Relaxed crystal structures

Sb(SO4)F3 (P212121), relaxed in HSE06+D3:
{"group": "P2_12_12_1", "cell": {"a": 5.77, "b": 8.644, "c": 9.903}, "sites": [["Sb", "4a", 0.2119, -0.002, 0.5705], ["S", "4a", 0.0543, 0.7996, 0.8244], ["O", "4a", 0.1644, 0.2067, 0.6606], ["O", "4a", 0.0575, 0.9029, 0.9464], ["O", "4a", 0.0047, 0.4041, 0.792], ["O", "4a", 0.2438, 0.2887, 0.3067], ["F", "4a", 0.045, 1.0276, 0.1889], ["F", "4a", 0.2406, 0.1902, -0.0149], ["F", "4a", 0.0424, 0.5436, 1.0362]]}

AsSO4F3 (P212121), relaxed in HSE06+D3:
{"group": "P2_12_12_1", "cell": {"a": 5.773, "b": 8.434, "c": 9.315}, "sites": [["As", "4a", 0.2056, 0.0087, 0.573], ["S", "4a", 0.0663, 0.7969, 0.8197], ["O", "4a", 0.1574, 0.2058, 0.6664], ["O", "4a", 0.0767, 0.8922, 0.9561], ["O", "4a", -0.0009, 0.4132, 0.7971], ["O", "4a", 0.237, 0.2949, 0.2911], ["F", "4a", 0.074, 1.0148, 0.1893], ["F", "4a", 0.2448, 0.1655, -0.0118], ["F", "4a", 0.0246, 0.5509, 1.0328]]}

Bi(SO4)F3 (P212121), relaxed in HSE06+D3:
{"group": "P2_12_12_1", "cell": {"a": 5.866, "b": 8.537, "c": 10.381}, "sites": [["Bi", "4a", 0.2247, -0.014, 0.5728], ["S", "4a", 0.0354, 0.8092, 0.8339], ["O", "4a", 0.1811, 0.2162, 0.6529], ["O", "4a", 0.0276, 0.9262, 0.9421], ["O", "4a", 0.0103, 0.4024, 0.786], ["O", "4a", 0.2638, 0.2812, 0.3306], ["F", "4a", 0.0274, 1.0345, 0.1953], ["F", "4a", 0.2328, 0.2227, -0.0009], ["F", "4a", 0.0303, 0.5326, 1.0408]]}

AsSeO4F3 (P212121), relaxed in HSE06+D3:
{"group": "P2_12_12_1", "cell": {"a": 5.957, "b": 8.709, "c": 9.476}, "sites": [["As", "4a", 0.2013, 0.0092, 0.5675], ["Se", "4a", 0.0785, 0.7874, 0.8129], ["O", "4a", 0.1654, 0.1935, 0.6687], ["O", "4a", 0.0826, 0.8936, 0.9602], ["O", "4a", 0.0026, 0.4114, 0.8132], ["O", "4a", 0.211, 0.315, 0.2806], ["F", "4a", 0.0874, 1.0286, 0.1825], ["F", "4a", 0.2576, 0.1555, -0.0247], ["F", "4a", 0.0206, 0.5618, 1.0355]]}

Sb(SeO4)F3 (P212121), relaxed in HSE06+D3:
{"group": "P2_12_12_1", "cell": {"a": 5.867, "b": 9.072, "c": 10.025}, "sites": [["Sb", "4a", 0.2079, 0.0021, 0.5646], ["Se", "4a", 0.0655, 0.7893, 0.8149], ["O", "4a", 0.1744, 0.1928, 0.6675], ["O", "4a", 0.0629, 0.8979, 0.9491], ["O", "4a", 0.0096, 0.4026, 0.8088], ["O", "4a", 0.2141, 0.3057, 0.2915], ["F", "4a", 0.055, 1.0393, 0.1807], ["F", "4a", 0.2542, 0.1707, -0.0322], ["F", "4a", 0.0426, 0.5609, 1.0363]]}
